Relaxed structures from a DFT study of an O vacancy holding one H in amorphous InGaZnO4 of low density (4.75 g/cm³)

They can include metastable forms and reference structures, such as a clean host or a free molecule. Learned potentials proposed many of the starting structures, and made any amorphous part.

A periodic cell (Ga24HIn24O95Zn24, charge -1), relaxed in HSE06:
168
Lattice="13.7055 0 0 0 13.7055 0 0 0 13.7055" pbc="T T T"
In 6.903 1.478 0.12
O 7.522 8.17 0.193
Zn 1.035 10.834 0.233
O 13.118 0.951 0.324
Ga 7.64 6.336 0.385
Ga 3.127 8.261 0.379
O 10.267 11.629 0.651
Ga 10.347 7.499 0.809
O 4.867 8.046 0.77
In 3.965 11.373 0.804
O 8.61 0.586 0.861
Zn 3.565 1.989 0.879
O 6.211 5.274 0.91
O 11.796 6.329 0.961
O 5.894 10.658 1.023
O 2.453 9.887 1.138
O 5.387 2.247 1.236
In 10.518 4.454 1.156
In 0.105 6.803 1.152
O 9.204 6.092 1.257
O 2.214 6.969 1.269
In 1.001 0.043 1.365
O 13.468 11.956 1.382
Ga 6.461 8.964 1.572
Zn 12.363 1.905 1.771
Zn 5.041 6.538 1.978
O 2.18 1.625 2.064
Zn 6.035 3.787 2.12
O 10.595 8.749 2.055
O 9.122 3.166 2.189
O 12.118 3.715 2.155
O 13.494 8.572 2.261
In 9.731 10.635 2.305
Ga 9.314 1.319 2.433
O 7.868 9.791 2.574
O 3.827 12.199 2.689
O 11.035 0.828 2.778
O 0.688 5.645 2.841
Zn 1.565 9.045 2.901
O 4 5.299 3.03
Ga 2.417 6.233 3.045
O 6.151 7.744 3.045
Ga 11.993 8.747 3.315
In 13.22 11.778 3.459
O 1.175 13.295 3.472
O 11.542 10.576 3.64
O 13.386 1.858 3.666
In 13.433 4.068 3.73
Ga 2.409 11.939 3.831
O 6.573 3.918 3.88
O 2.623 7.833 3.925
O 1.179 10.626 3.926
O 9.02 11.682 4.019
O 8.459 1.238 4.067
In 1.788 1.564 4.11
In 8.479 3.428 4.305
Ga 7.649 10.398 4.275
Zn 4.984 12.59 4.258
Ga 11.94 0.984 4.439
O 1.547 3.572 4.641
Zn 5.097 4.848 4.639
O 5.714 0.558 4.876
Ga 6.049 7.917 4.869
O 11.818 7.959 4.89
O 12.261 12.944 4.873
O 6.518 11.665 4.966
Zn 10.643 11.89 5.045
O 12.345 4.862 5.271
O 3.278 12.389 5.333
In 7.715 13.414 5.269
O 7.409 9.052 5.469
O 4.734 8.977 5.616
O 5.861 6.32 5.782
O 2.992 1.78 5.912
O 11.371 1.848 5.935
In 10.668 3.88 5.939
In 12.94 6.74 5.964
In 2.821 8.317 6.019
O 3.932 4.536 6.163
O 1.238 6.95 6.202
Ga 4.789 1.234 6.277
Ga 2.397 3.581 6.262
O 9.664 12.817 6.432
Zn 6.051 10.06 6.666
O 2.078 10.002 7.05
Ga 3.063 11.621 6.974
O 5.894 2.469 7.118
Ga 4.722 5.892 7.17
Zn 10.711 0.578 7.28
O 7.232 13.525 7.388
O 4.722 11.181 7.539
O 4.438 0.093 7.693
H 7.837 3.899 7.701
O 1.447 4.105 7.731
O 3.457 7.075 7.707
O 10.667 4.766 7.817
Zn 8.68 12.127 7.931
Zn 7.529 1.671 8.026
O 13.083 6.471 8.038
In 1.515 6.188 8.147
O 7.199 10.863 8.101
Ga 5.846 12.481 8.146
O 1.926 12.434 8.224
O 9.45 1.655 8.33
Zn 9.149 3.821 8.566
In 2.738 0.664 8.726
Ga 5.359 3.185 8.711
O 0.798 1.331 8.827
O 5.187 5.019 8.751
Zn 0.292 3.134 8.97
Ga 11.868 5.525 8.996
In 1.507 10.459 9.024
O 11.592 13.528 9.004
O 3.799 2.452 9.391
Zn 13.582 13.462 9.45
O 6.655 2.374 9.839
Zn 7.817 10.233 9.844
O 13.344 11.421 9.844
O 9.188 11.727 9.755
O 12.648 4.108 9.91
Zn 10.246 1.066 9.999
O 3.298 10.538 10.034
O 5.915 12.681 9.994
O 2.112 6.084 10.147
In 11.178 11.764 10.093
O 0.693 8.877 10.189
O 9.453 3.521 10.425
In 4.098 5.704 10.424
O 11.266 6.627 10.395
O 8.655 8.482 10.363
O 11.388 9.708 10.662
O 3.204 0.062 10.755
Zn 4.177 12.097 10.764
O 5.171 7.375 10.898
Ga 10.349 8.197 10.893
Ga 13.189 9.912 11.04
Ga 8.03 2.645 11.083
Zn 11.263 3.46 11.197
In 4.296 9.251 11.228
Ga 6.985 13.468 11.202
O 8.564 0.784 11.276
O 6.435 9.762 11.281
In 4.328 2.037 11.357
Zn 1.353 7.403 11.381
O 0.38 0.063 11.478
O 11.406 1.585 11.457
In 7.122 7.815 11.628
O 4.617 4.124 11.685
Ga 2.058 0.155 12.189
O 5.778 0.77 12.243
O 11.351 12.696 12.167
Ga 12.542 0.519 12.323
O 7.516 5.933 12.288
O 2.774 8.362 12.325
In 11.924 6.148 12.378
O 4.418 11.168 12.493
O 7.621 12.3 12.487
O 7.474 3.115 12.749
Zn 6.167 4.576 12.656
O 0.109 6.787 12.737
O 10.508 7.755 12.706
O 2.854 1.708 12.837
O 13.331 10.341 12.794
O 11.139 4.339 12.885
Zn 6.403 10.883 12.884
In 9.431 13.019 13.056
Zn 12.039 11.434 13.702
O 2.16 12.662 13.669

A periodic cell (Ga24HIn24O95Zn24, charge +1), relaxed in r2SCAN:
168
Lattice="13.7055 0 0 0 13.7055 0 0 0 13.7055" pbc="T T T"
In 7.089 1.666 0.049
Zn 12.079 11.35 0.005
O 2.191 12.742 0.083
O 7.478 8.3 0.172
Zn 1.085 10.963 0.235
O 13.02 1.058 0.312
Ga 7.599 6.481 0.376
Ga 3.112 8.351 0.358
O 4.848 8.011 0.688
O 10.301 11.435 0.664
In 3.969 11.507 0.834
O 8.583 0.443 0.86
O 6.275 5.3 0.927
Ga 10.396 7.428 0.898
O 11.805 6.227 0.976
O 5.871 10.708 1.026
Zn 3.701 2.095 1.055
In 10.074 4.328 1.057
In 0.049 6.93 1.074
O 5.534 2.381 1.178
O 2.485 9.975 1.151
O 9.114 6.135 1.315
O 2.127 7.121 1.263
O 13.467 12.075 1.325
In 0.961 0.237 1.375
Ga 6.355 8.984 1.555
Zn 12.052 1.887 1.685
O 8.498 2.995 1.727
Zn 4.977 6.466 1.908
O 2.189 1.797 2.131
Zn 6.591 3.776 2.108
O 10.565 8.632 2.206
O 11.529 3.612 2.261
O 13.486 8.639 2.292
In 9.69 10.519 2.344
Ga 9.041 1.355 2.47
O 7.792 9.753 2.592
O 0.619 5.585 2.693
O 3.859 12.323 2.738
O 10.764 0.907 2.881
O 3.798 5.337 2.932
Zn 1.589 9.166 2.858
Ga 2.285 6.332 2.998
O 5.98 7.77 3.021
O 13.228 1.904 3.387
Ga 12.02 8.789 3.374
In 13.262 11.833 3.393
In 13.071 4.214 3.485
O 1.149 13.39 3.469
O 11.575 10.632 3.563
O 6.281 3.898 3.949
O 1.247 10.731 3.932
Ga 2.442 12.092 3.886
O 2.472 7.876 3.957
O 8.156 1.027 4.053
In 1.554 1.675 4.115
O 9.052 11.461 4.188
Zn 5.053 12.73 4.221
Ga 7.536 10.293 4.296
Ga 11.901 1.018 4.379
Zn 4.771 4.891 4.532
O 5.439 0.824 4.819
Ga 5.843 7.915 4.84
O 12.251 12.982 4.812
O 6.497 11.708 4.92
In 6.864 2.399 5.124
O 0.79 3.442 5.063
O 11.815 8.289 5.063
Zn 10.797 11.7 5.072
O 12.257 5.064 5.193
In 8.058 13.077 5.286
O 3.286 12.617 5.403
O 7.235 8.999 5.518
O 4.601 9.039 5.623
O 5.595 6.301 5.703
O 2.663 1.845 5.964
In 12.812 6.899 6.042
In 2.684 8.406 6.029
O 11.8 1.774 6.073
O 3.488 4.721 6.078
Ga 4.387 1.177 6.258
O 1.13 7.013 6.276
H 8.151 2.568 6.447
Ga 2.111 3.622 6.369
O 9.874 12.678 6.494
In 12.762 3.592 6.551
Zn 5.962 10.029 6.717
O 5.462 2.621 6.834
O 2.027 10.147 7.042
Ga 3.033 11.759 7.02
Ga 4.492 5.936 7.119
Zn 11.078 0.369 7.276
O 7.277 13.511 7.265
O 4.708 11.245 7.522
O 4.389 0.124 7.744
O 0.903 4.095 7.737
O 3.344 7.179 7.791
Zn 7.759 1.58 7.869
O 11.359 4.381 7.897
Zn 8.77 12.083 7.968
O 12.99 6.626 8.148
O 7.215 10.914 8.107
Ga 5.888 12.504 8.115
In 1.396 6.34 8.243
O 9.672 1.379 8.288
O 1.862 12.546 8.311
Zn 10.056 3.213 8.441
Ga 5.324 3.18 8.575
O 5.09 5.016 8.621
In 2.734 0.723 8.879
In 1.506 10.46 9.049
O 11.767 13.356 9.006
O 0.794 1.437 9.066
Ga 11.975 5.568 9.213
O 3.846 2.489 9.447
O 6.893 2.524 9.361
Zn 0.269 3.153 9.512
Zn 0.014 13.383 9.546
O 9.273 11.784 9.791
Zn 7.812 10.331 9.902
O 5.929 12.759 9.949
Zn 10.289 0.7 10.043
O 3.314 10.622 10.007
O 13.441 11.329 9.98
O 0.753 8.761 10.145
In 11.283 11.623 10.142
O 9.533 3.595 10.215
O 2.073 5.936 10.171
O 12.762 4.31 10.366
In 4.12 5.717 10.373
O 8.668 8.608 10.432
O 11.134 6.589 10.478
Ga 8.079 2.708 10.819
O 5.145 7.418 10.846
O 11.469 9.619 10.761
Zn 4.225 12.149 10.765
O 3.264 0.129 10.86
Ga 10.319 8.193 11.014
O 8.571 0.856 11.074
Ga 13.292 9.759 11.124
In 4.253 9.292 11.216
O 6.377 9.842 11.246
Ga 7.031 13.509 11.167
O 11.559 1.529 11.252
Zn 11.166 3.372 11.263
Zn 1.377 7.309 11.399
In 4.322 2.105 11.477
In 7.083 7.898 11.614
O 0.443 13.696 11.583
O 4.689 4.175 11.661
O 5.9 0.891 12.181
O 11.358 12.666 12.21
Ga 2.12 0.195 12.296
Ga 12.553 0.484 12.324
O 7.537 6.03 12.285
O 2.716 8.403 12.304
In 11.869 6.021 12.423
O 7.663 12.252 12.366
O 7.566 3.213 12.485
O 4.389 11.24 12.5
Zn 6.23 4.638 12.646
O 0.027 6.831 12.674
O 10.491 7.709 12.799
O 10.952 4.244 12.916
O 13.409 10.255 12.866
Zn 6.367 10.926 12.882
O 2.9 1.741 12.995
In 9.432 12.846 13.157

A periodic cell (Ga24HIn24O95Zn24, charge +1), relaxed in HSE06:
168
Lattice="13.7055 0 0 0 13.7055 0 0 0 13.7055" pbc="T T T"
In 7.062 1.644 0.023
Zn 12.072 11.366 0.022
O 2.184 12.761 0.079
O 7.464 8.289 0.169
Zn 1.081 10.985 0.228
O 13.02 1.054 0.334
Ga 7.601 6.478 0.373
Ga 3.117 8.349 0.357
O 4.842 8.02 0.721
O 10.293 11.437 0.701
O 8.575 0.474 0.848
In 3.972 11.487 0.832
O 6.285 5.298 0.934
Ga 10.4 7.445 0.901
Zn 3.695 2.107 1.041
O 11.81 6.256 0.98
O 5.869 10.701 1.024
In 10.098 4.351 1.078
In 0.059 6.913 1.085
O 2.48 9.977 1.128
O 5.54 2.369 1.165
O 9.125 6.145 1.296
O 2.123 7.145 1.28
O 13.465 12.082 1.336
In 0.962 0.236 1.375
Ga 6.364 8.984 1.56
Zn 12.065 1.907 1.705
O 8.536 3.021 1.744
Zn 4.998 6.469 1.922
O 2.185 1.791 2.123
Zn 6.619 3.761 2.1
O 11.573 3.652 2.25
O 10.563 8.63 2.226
O 13.477 8.6 2.317
In 9.701 10.508 2.373
Ga 9.034 1.371 2.471
O 7.796 9.772 2.59
O 0.644 5.565 2.679
O 3.853 12.32 2.718
O 10.758 0.95 2.893
O 3.804 5.359 2.946
Zn 1.577 9.165 2.855
Ga 2.291 6.344 3.004
O 6.004 7.774 3.034
O 13.226 1.914 3.401
Ga 12.018 8.78 3.395
In 13.26 11.841 3.394
In 13.083 4.237 3.498
O 1.148 13.403 3.462
O 11.594 10.625 3.573
O 6.28 3.868 3.941
O 1.242 10.749 3.902
Ga 2.438 12.103 3.866
O 8.142 1.004 4.04
O 2.452 7.881 3.973
In 1.546 1.687 4.094
O 9.071 11.435 4.212
Zn 5.052 12.733 4.206
Ga 7.537 10.29 4.298
Ga 11.903 1.026 4.383
Zn 4.782 4.874 4.532
O 5.419 0.828 4.811
O 12.243 12.987 4.793
Ga 5.868 7.889 4.853
O 6.517 11.725 4.878
In 6.85 2.376 5.113
O 0.78 3.444 5.052
O 11.809 8.286 5.085
Zn 10.814 11.685 5.094
O 12.279 5.086 5.2
In 8.074 13.065 5.278
O 3.285 12.589 5.386
O 7.242 8.996 5.516
O 5.62 6.273 5.711
O 4.614 8.978 5.658
O 2.658 1.853 5.921
In 2.684 8.392 6.036
O 11.814 1.781 6.075
O 3.485 4.712 6.074
In 12.803 6.915 6.073
Ga 4.372 1.18 6.249
Ga 2.103 3.619 6.345
O 1.114 7.027 6.289
H 8.143 2.544 6.409
In 12.743 3.606 6.546
O 9.873 12.68 6.498
Zn 5.959 9.981 6.747
O 5.451 2.614 6.827
Ga 3.035 11.738 7.002
Ga 4.497 5.919 7.11
O 2.034 10.126 7.052
Zn 11.054 0.391 7.286
O 7.281 13.486 7.256
O 4.715 11.246 7.495
O 4.382 0.123 7.727
O 0.894 4.082 7.715
O 3.34 7.151 7.77
Zn 7.758 1.554 7.869
O 11.354 4.411 7.887
Zn 8.764 12.049 7.959
O 7.206 10.887 8.106
Ga 5.886 12.492 8.105
In 1.404 6.326 8.231
O 13.007 6.626 8.163
O 9.677 1.434 8.279
O 1.886 12.522 8.299
Zn 10.015 3.284 8.442
Ga 5.319 3.171 8.566
O 5.068 5.002 8.622
In 2.746 0.686 8.888
O 11.738 13.376 9.033
O 0.824 1.42 9.077
In 1.516 10.467 9.053
Ga 11.988 5.568 9.22
O 6.902 2.551 9.332
O 3.862 2.454 9.449
Zn 0.297 3.147 9.498
Zn 13.694 13.405 9.569
O 9.277 11.734 9.773
Zn 7.821 10.29 9.889
O 5.926 12.749 9.938
Zn 10.285 0.756 10.046
O 3.323 10.601 10.009
O 13.428 11.347 9.962
O 9.528 3.599 10.234
O 2.086 5.952 10.154
O 0.758 8.799 10.171
In 11.27 11.639 10.15
O 12.762 4.285 10.341
In 4.122 5.719 10.371
O 8.672 8.568 10.429
O 11.163 6.597 10.492
Ga 8.063 2.713 10.806
O 5.156 7.415 10.814
O 11.465 9.636 10.753
Zn 4.223 12.137 10.775
O 3.247 0.109 10.866
O 8.54 0.865 11.024
Ga 10.331 8.197 11.012
Ga 13.282 9.796 11.117
In 4.266 9.279 11.206
Ga 7.024 13.506 11.153
O 11.53 1.543 11.3
Zn 11.169 3.394 11.286
O 6.386 9.818 11.255
Zn 1.376 7.317 11.399
In 4.313 2.113 11.471
O 0.419 0.013 11.602
In 7.084 7.877 11.599
O 4.673 4.18 11.656
O 5.883 0.888 12.157
O 11.326 12.679 12.236
Ga 2.104 0.208 12.293
Ga 12.531 0.494 12.35
O 7.519 6.026 12.288
O 2.763 8.363 12.298
In 11.872 6.051 12.444
O 7.658 12.277 12.379
O 7.529 3.19 12.47
O 4.393 11.225 12.507
Zn 6.216 4.631 12.659
O 0.044 6.802 12.692
O 10.508 7.738 12.803
O 10.951 4.286 12.93
O 13.401 10.286 12.857
Zn 6.373 10.92 12.88
O 2.897 1.754 12.974
In 9.416 12.827 13.201

A periodic cell (Ga24HIn24O95Zn24, charge +1), relaxed in r2SCAN:
168
Lattice="13.7055 0 0 0 13.7055 0 0 0 13.7055" pbc="T T T"
Zn 12.017 11.532 0.027
In 6.754 1.469 0.148
O 7.618 8.155 0.27
O 13.029 0.79 0.411
Ga 7.638 6.299 0.436
Ga 3.175 8.206 0.376
Ga 10.266 7.583 0.742
O 4.934 7.96 0.69
Zn 0.582 10.121 0.696
In 3.809 11.407 0.75
Zn 3.383 1.96 0.794
O 10.297 11.867 0.785
O 8.516 0.736 0.997
O 6.24 5.196 0.994
O 11.817 6.481 0.963
O 5.767 10.629 1.049
In 10.73 4.597 1.122
In 0.158 6.771 1.139
O 5.198 2.208 1.244
O 2.437 9.785 1.186
O 9.25 6.09 1.254
O 2.271 6.867 1.251
In 0.994 13.614 1.369
O 13.478 11.817 1.463
Ga 6.448 8.975 1.557
Zn 12.363 1.844 1.822
O 10.662 8.903 1.887
Zn 5.066 6.523 1.975
O 2.056 1.617 2.055
O 12.269 3.698 2.062
O 13.614 8.716 2.102
O 9.274 3.299 2.188
Zn 5.65 3.761 2.199
H 8.463 3.804 2.343
In 9.715 10.722 2.327
Ga 9.209 1.429 2.591
O 7.865 9.828 2.561
O 3.795 12.167 2.702
O 10.938 0.954 2.881
O 0.648 5.711 2.936
O 4.018 5.193 2.964
Ga 2.432 6.162 3.033
O 6.121 7.766 3.038
Zn 1.701 9.009 3.004
Ga 12.036 8.793 3.158
O 1.156 13.249 3.52
In 13.227 11.77 3.566
O 11.525 10.567 3.689
O 13.352 1.84 3.755
In 13.44 4.029 3.752
O 6.442 3.825 3.904
O 2.736 7.74 3.932
Ga 2.415 11.905 3.876
O 1.196 10.566 4.01
In 1.777 1.526 4.119
O 8.98 11.698 4.11
O 8.39 1.272 4.231
Zn 4.982 12.584 4.224
Ga 7.61 10.359 4.279
Ga 11.885 0.998 4.516
O 1.596 3.565 4.636
Zn 5.003 4.858 4.645
O 11.907 7.823 4.621
O 5.768 0.542 4.864
Ga 6.016 7.923 4.859
O 12.22 12.955 4.939
O 6.456 11.603 4.991
Zn 10.647 11.84 5.106
O 12.183 4.783 5.214
In 7.752 3.082 5.251
In 7.753 13.275 5.291
O 3.291 12.423 5.362
O 7.396 9.02 5.483
O 4.716 8.974 5.65
O 5.837 6.301 5.736
In 12.957 6.659 5.831
In 10.482 3.845 5.903
O 3.027 1.753 5.972
O 11.272 1.851 6.008
In 2.807 8.294 6.047
O 1.261 6.866 6.149
O 3.978 4.464 6.247
Ga 4.848 1.225 6.254
Ga 2.402 3.554 6.29
O 9.714 12.76 6.525
Zn 6.038 10.046 6.685
O 6.186 2.528 6.944
Ga 3.044 11.576 6.965
O 2.049 9.978 7.072
Ga 4.729 5.925 7.16
Zn 10.758 0.52 7.348
O 7.274 13.446 7.411
O 4.71 11.187 7.545
O 1.386 4.079 7.709
O 3.445 7.056 7.743
O 4.59 0.197 7.751
O 10.497 4.877 7.759
O 13.04 6.449 7.928
Zn 8.71 12.024 7.973
In 1.474 6.163 8.139
O 7.186 10.827 8.135
Zn 7.554 1.432 8.214
Ga 5.854 12.439 8.185
O 1.948 12.458 8.203
O 9.475 1.667 8.412
In 2.751 0.708 8.618
Ga 5.464 3.252 8.579
O 5.349 5.083 8.696
O 0.78 1.316 8.795
Zn 9.691 3.546 8.76
Zn 0.194 3.09 8.884
Ga 11.807 5.576 8.916
In 1.495 10.489 9.064
O 11.579 13.547 9.071
O 3.895 2.524 9.212
Zn 13.616 13.457 9.51
O 6.81 2.506 9.688
O 12.479 4.035 9.737
O 9.141 11.774 9.84
Zn 7.775 10.254 9.91
O 13.357 11.451 9.926
O 3.309 10.596 10.027
O 5.926 12.651 10.03
Zn 10.24 0.932 10.131
O 2.114 6.079 10.128
In 11.161 11.747 10.144
O 0.687 8.887 10.218
In 4.149 5.795 10.337
O 11.278 6.669 10.329
O 8.613 8.49 10.331
O 9.448 3.617 10.593
O 11.392 9.697 10.61
O 3.184 0.173 10.693
O 5.214 7.464 10.833
Ga 10.313 8.218 10.823
Zn 4.116 12.186 10.771
Ga 8.01 2.69 11.147
Ga 13.181 9.902 11.103
In 4.327 9.329 11.249
Ga 6.946 13.483 11.249
O 8.536 0.816 11.273
In 4.252 2.149 11.259
Zn 11.317 3.462 11.252
Zn 1.42 7.429 11.355
O 6.49 9.822 11.396
O 0.361 0.118 11.497
O 11.332 1.598 11.586
O 4.647 4.198 11.594
In 7.136 7.839 11.688
O 5.722 0.888 12.143
Ga 2.059 0.269 12.169
O 11.303 12.704 12.179
O 7.474 5.933 12.337
In 11.976 6.279 12.314
O 2.816 8.367 12.325
Ga 12.521 0.506 12.367
O 4.416 11.235 12.467
O 10.458 7.763 12.637
O 2.751 1.911 12.716
Zn 6.114 4.591 12.702
O 0.164 6.878 12.729
O 7.528 12.48 12.691
O 7.412 3.118 12.801
O 11.335 4.426 12.864
O 13.176 10.257 12.88
Zn 6.369 10.969 12.965
In 9.404 13.178 13.16
O 2.351 12.905 13.682

A periodic cell (Ga24HIn24O95Zn24, charge +1), relaxed in HSE06:
168
Lattice="13.7055 0 0 0 13.7055 0 0 0 13.7055" pbc="T T T"
Zn 12.007 11.536 0.029
In 6.757 1.493 0.144
O 7.588 8.163 0.26
O 13.029 0.801 0.42
Ga 7.646 6.319 0.43
Ga 3.171 8.213 0.374
O 4.919 7.981 0.718
Zn 0.564 10.131 0.712
Zn 3.382 1.976 0.8
Ga 10.305 7.577 0.751
In 3.808 11.401 0.752
O 10.272 11.824 0.784
O 8.499 0.725 0.986
O 6.252 5.217 0.992
O 11.833 6.47 0.966
O 5.763 10.636 1.05
In 10.725 4.601 1.11
In 0.167 6.767 1.135
O 5.205 2.229 1.231
O 9.262 6.099 1.233
O 2.429 9.791 1.172
O 2.268 6.886 1.257
In 0.99 13.62 1.366
O 13.468 11.834 1.468
Ga 6.443 8.983 1.563
Zn 12.356 1.856 1.831
O 10.657 8.877 1.924
O 2.048 1.619 2.047
Zn 5.08 6.537 1.981
O 9.25 3.286 2.142
O 12.226 3.706 2.09
O 13.606 8.703 2.106
Zn 5.657 3.781 2.194
In 9.719 10.698 2.342
H 8.469 3.806 2.359
Ga 9.197 1.425 2.582
O 7.863 9.834 2.561
O 3.783 12.167 2.692
O 10.923 0.962 2.88
O 0.664 5.678 2.895
O 4.024 5.211 2.969
Ga 2.432 6.167 3.028
Zn 1.696 9.017 3.002
O 6.126 7.778 3.052
Ga 12.043 8.794 3.18
O 1.15 13.27 3.512
In 13.224 11.784 3.562
O 11.54 10.571 3.681
O 13.336 1.858 3.752
In 13.416 4.051 3.755
O 6.462 3.825 3.898
O 2.699 7.736 3.949
Ga 2.404 11.927 3.864
O 1.188 10.589 3.983
In 1.757 1.553 4.096
O 8.992 11.675 4.114
O 8.377 1.265 4.22
Zn 4.978 12.573 4.22
Ga 7.616 10.352 4.281
Ga 11.877 1.006 4.509
O 1.555 3.571 4.64
Zn 5.025 4.861 4.643
O 11.925 7.859 4.664
O 5.767 0.528 4.864
Ga 6.031 7.912 4.874
O 12.215 12.964 4.922
O 6.468 11.604 4.969
Zn 10.651 11.835 5.114
In 7.769 3.084 5.236
O 12.169 4.814 5.212
In 7.743 13.271 5.283
O 3.286 12.4 5.354
O 7.4 9.02 5.487
O 5.861 6.289 5.75
O 4.72 8.935 5.672
O 3.041 1.774 5.897
In 10.491 3.854 5.912
In 12.938 6.678 5.872
O 11.271 1.863 5.999
In 2.803 8.287 6.057
Ga 4.839 1.226 6.237
O 3.969 4.475 6.223
O 1.233 6.896 6.176
Ga 2.405 3.556 6.266
O 9.704 12.765 6.518
Zn 6.034 10.027 6.699
O 6.177 2.524 6.939
Ga 3.043 11.572 6.961
O 2.056 9.973 7.08
Ga 4.732 5.913 7.154
Zn 10.747 0.527 7.344
O 7.265 13.439 7.399
O 4.713 11.199 7.528
O 4.567 0.2 7.731
O 1.409 4.077 7.701
O 3.441 7.037 7.721
O 10.5 4.873 7.766
O 13.043 6.437 7.948
Zn 8.703 12.009 7.962
In 1.481 6.152 8.132
O 7.176 10.823 8.141
Zn 7.558 1.43 8.192
O 1.962 12.443 8.212
Ga 5.85 12.444 8.179
O 9.476 1.678 8.407
Ga 5.469 3.235 8.585
In 2.764 0.678 8.661
O 5.322 5.062 8.693
O 0.809 1.312 8.816
Zn 9.657 3.563 8.768
Zn 0.224 3.092 8.888
Ga 11.809 5.568 8.929
In 1.507 10.484 9.066
O 11.574 13.537 9.075
O 3.92 2.491 9.241
Zn 13.602 13.47 9.523
O 6.839 2.522 9.668
O 12.496 4.035 9.738
O 9.168 11.741 9.816
Zn 7.789 10.237 9.905
O 13.356 11.451 9.926
O 3.319 10.576 10.024
O 5.917 12.678 10.02
Zn 10.241 0.937 10.131
O 2.131 6.082 10.112
In 11.168 11.744 10.146
O 0.698 8.907 10.232
In 4.152 5.785 10.339
O 11.284 6.665 10.341
O 8.625 8.477 10.349
O 9.456 3.607 10.603
O 11.4 9.699 10.612
O 3.184 0.155 10.718
O 5.214 7.452 10.818
Ga 10.327 8.218 10.834
Zn 4.122 12.165 10.78
Ga 8.017 2.68 11.141
Ga 13.186 9.915 11.105
In 4.327 9.312 11.239
Ga 6.94 13.49 11.248
O 8.528 0.812 11.265
In 4.25 2.155 11.281
Zn 11.331 3.465 11.257
Zn 1.425 7.424 11.352
O 6.478 9.804 11.385
O 0.354 0.116 11.517
O 11.36 1.601 11.564
O 4.647 4.201 11.599
In 7.128 7.833 11.671
O 5.732 0.902 12.147
Ga 2.053 0.269 12.179
O 11.277 12.72 12.196
O 7.477 5.947 12.336
In 11.986 6.28 12.317
O 2.842 8.34 12.319
Ga 12.515 0.512 12.38
O 4.403 11.211 12.475
O 10.494 7.774 12.649
O 2.752 1.911 12.716
Zn 6.124 4.602 12.702
O 0.17 6.856 12.732
O 7.53 12.457 12.659
O 7.409 3.118 12.785
O 11.345 4.438 12.867
O 13.174 10.267 12.879
Zn 6.36 10.954 12.959
In 9.38 13.136 13.182
O 2.349 12.914 13.695
